Relaxed structures: I41/amd Sn(101) on R-3m Bi(01-12)

7 cells of Sn(101) on 6 of Bi(01-12), with [3-1-3] along [4-1-3-1]; the film is strained by −0.3% and −4.0% in the plane and +2.6% along its normal. The learned potential PET-MAD placed the film on the substrate, for up to three pairs of terminations. DFT then relaxed up to 6 Å on each side of the interface, with the rest of the substrate held and the rest of the film rigid, and the same atoms of each slab alone.

The interface (Bi48Sn70), relaxed in r2SCAN+rVV10:
118
Lattice="9.0474 4.7916 0 -9.0474 9.5832 0 0 0 38.4" pbc="T T F"
Bi -0.009 3.027 6.816
Bi 4.514 3.027 6.816
Bi -4.533 7.819 6.816
Bi -0.009 7.819 6.816
Bi 4.514 7.819 6.816
Bi -0.009 12.61 6.816
Bi -2.271 5.047 6.879
Bi 2.253 5.047 6.879
Bi 6.777 5.047 6.879
Bi -6.794 9.839 6.879
Bi -2.271 9.839 6.879
Bi 2.253 9.839 6.879
Bi -0.007 2.61 9.893
Bi 4.516 2.61 9.893
Bi -2.27 5.342 9.93
Bi 2.254 5.342 9.93
Bi 6.778 5.342 9.93
Bi -4.531 7.401 9.893
Bi -0.007 7.401 9.893
Bi 4.516 7.401 9.893
Bi -6.793 10.134 9.93
Bi -2.27 10.134 9.93
Bi 2.254 10.134 9.93
Bi -0.007 12.193 9.893
Bi -0.014 2.957 13.172
Bi 6.829 4.944 13.224
Bi 2.266 4.986 13.23
Bi 0.031 12.501 13.223
Bi 4.506 2.923 13.287
Bi -2.271 4.984 13.281
Bi -0.006 7.732 13.269
Bi 4.522 7.684 13.307
Bi -4.529 7.758 13.294
Bi -6.769 9.798 13.293
Bi -2.233 9.812 13.336
Bi 2.305 9.775 13.365
Bi 0.021 2.593 16.442
Bi -2.269 5.293 16.429
Bi 6.806 5.278 16.387
Bi -0.014 7.392 16.378
Bi 4.574 7.364 16.434
Bi 4.542 2.644 16.455
Bi 2.222 5.326 16.505
Bi -4.503 7.38 16.49
Bi 2.296 10.036 16.483
Bi -6.781 10.103 16.517
Bi -2.301 10.098 16.47
Bi 0.067 12.12 16.529
Sn -3.942 4.811 19.235
Sn -1.384 8.39 19.244
Sn 6.404 4.282 19.314
Sn -5.288 10.509 19.336
Sn 2.586 6.372 19.406
Sn 1.269 11.926 19.389
Sn 0.01 2.984 19.459
Sn -4.903 7.587 19.841
Sn 1.369 9.017 20.107
Sn 0.062 0.138 20.266
Sn 2.745 3.531 20.274
Sn -1.264 5.539 20.259
Sn 5.327 6.84 20.333
Sn -2.51 11.025 20.259
Sn -2.787 8.14 22.037
Sn 3.694 9.52 22.022
Sn 1.097 6.08 22.086
Sn -6.622 10.142 22.095
Sn -0.159 11.541 22.086
Sn -1.445 2.677 22.199
Sn 5.025 4.032 22.186
Sn -6.389 7.32 23.048
Sn 0.031 8.711 23.028
Sn 1.38 3.226 23.052
Sn 7.831 4.597 23.059
Sn -2.587 5.32 23.072
Sn 3.879 6.713 23.087
Sn -3.839 10.748 23.075
Sn 3.575 3.786 25.002
Sn -0.302 5.839 25.002
Sn 6.16 7.208 25.002
Sn -4.18 7.893 25.002
Sn 2.283 9.262 25.002
Sn -8.057 9.947 25.002
Sn -1.595 11.316 25.002
Sn -0.118 2.992 25.914
Sn 6.344 4.361 25.914
Sn -3.995 5.046 25.914
Sn 2.467 6.415 25.914
Sn -1.41 8.468 25.914
Sn -5.288 10.522 25.914
Sn 1.175 11.891 25.914
Sn 2.113 3.503 27.814
Sn 8.575 4.872 27.814
Sn -1.764 5.556 27.814
Sn 4.698 6.926 27.814
Sn -5.642 7.61 27.814
Sn 0.82 8.979 27.814
Sn -3.057 11.033 27.814
Sn -1.59 2.711 28.855
Sn 4.872 4.08 28.855
Sn 0.995 6.134 28.855
Sn -2.883 8.187 28.855
Sn 3.58 9.556 28.855
Sn -6.76 10.241 28.855
Sn -0.298 11.61 28.855
Sn 0.833 3.249 30.646
Sn 7.295 4.618 30.646
Sn -3.045 5.303 30.646
Sn 3.418 6.672 30.646
Sn -6.922 7.356 30.646
Sn -0.46 8.726 30.646
Sn -4.337 10.779 30.646
Sn 3.582 3.819 31.636
Sn -0.295 5.873 31.636
Sn 6.167 7.242 31.636
Sn -4.172 7.926 31.636
Sn 2.29 9.296 31.636
Sn -8.05 9.98 31.636
Sn -1.588 11.349 31.636

The strained slab of I41/amd Sn(101) alone (Sn70), relaxed in r2SCAN+rVV10:
70
Lattice="9.0474 4.7916 0 -9.0474 9.5832 0 0 0 25.6" pbc="T T F"
Sn -0.189 2.884 6.623
Sn 6.268 4.251 6.626
Sn -4.07 4.936 6.623
Sn 2.392 6.306 6.624
Sn -1.486 8.359 6.624
Sn -5.362 10.413 6.623
Sn 1.1 11.781 6.623
Sn -0.008 0.026 7.604
Sn 2.579 3.448 7.607
Sn -1.3 5.501 7.605
Sn 5.161 6.87 7.607
Sn -5.178 7.555 7.605
Sn 1.284 8.924 7.606
Sn -2.593 10.977 7.608
Sn -1.463 2.652 9.373
Sn 4.999 4.021 9.378
Sn 1.121 6.075 9.376
Sn -2.756 8.127 9.376
Sn 3.707 9.498 9.374
Sn -6.634 10.182 9.374
Sn -0.171 11.552 9.375
Sn 1.306 3.218 10.418
Sn 7.77 4.588 10.418
Sn -2.571 5.27 10.418
Sn 3.89 6.642 10.419
Sn -6.448 7.325 10.418
Sn 0.014 8.695 10.418
Sn -3.864 10.747 10.419
Sn 3.54 3.758 12.351
Sn -0.337 5.811 12.351
Sn 6.125 7.18 12.351
Sn -4.215 7.865 12.351
Sn 2.248 9.234 12.351
Sn -8.092 9.918 12.351
Sn -1.63 11.287 12.351
Sn -0.153 2.964 13.263
Sn 6.309 4.333 13.263
Sn -4.031 5.018 13.263
Sn 2.432 6.387 13.263
Sn -1.446 8.44 13.263
Sn -5.323 10.494 13.263
Sn 1.139 11.863 13.263
Sn 2.078 3.475 15.162
Sn 8.54 4.844 15.162
Sn -1.8 5.528 15.162
Sn 4.663 6.897 15.162
Sn -5.677 7.582 15.162
Sn 0.785 8.951 15.162
Sn -3.092 11.004 15.162
Sn -1.625 2.683 16.203
Sn 4.837 4.052 16.203
Sn 0.96 6.106 16.203
Sn -2.918 8.159 16.203
Sn 3.545 9.528 16.203
Sn -6.795 10.213 16.203
Sn -0.333 11.582 16.203
Sn 0.797 3.221 17.995
Sn 7.26 4.59 17.995
Sn -3.08 5.275 17.995
Sn 3.382 6.644 17.995
Sn -0.495 8.697 17.995
Sn -4.372 10.751 17.995
Sn 2.09 12.12 17.995
Sn 3.547 3.791 18.984
Sn -0.33 5.845 18.984
Sn 6.132 7.214 18.984
Sn -4.208 7.898 18.984
Sn 2.255 9.267 18.984
Sn -8.085 9.952 18.984
Sn -1.623 11.321 18.984
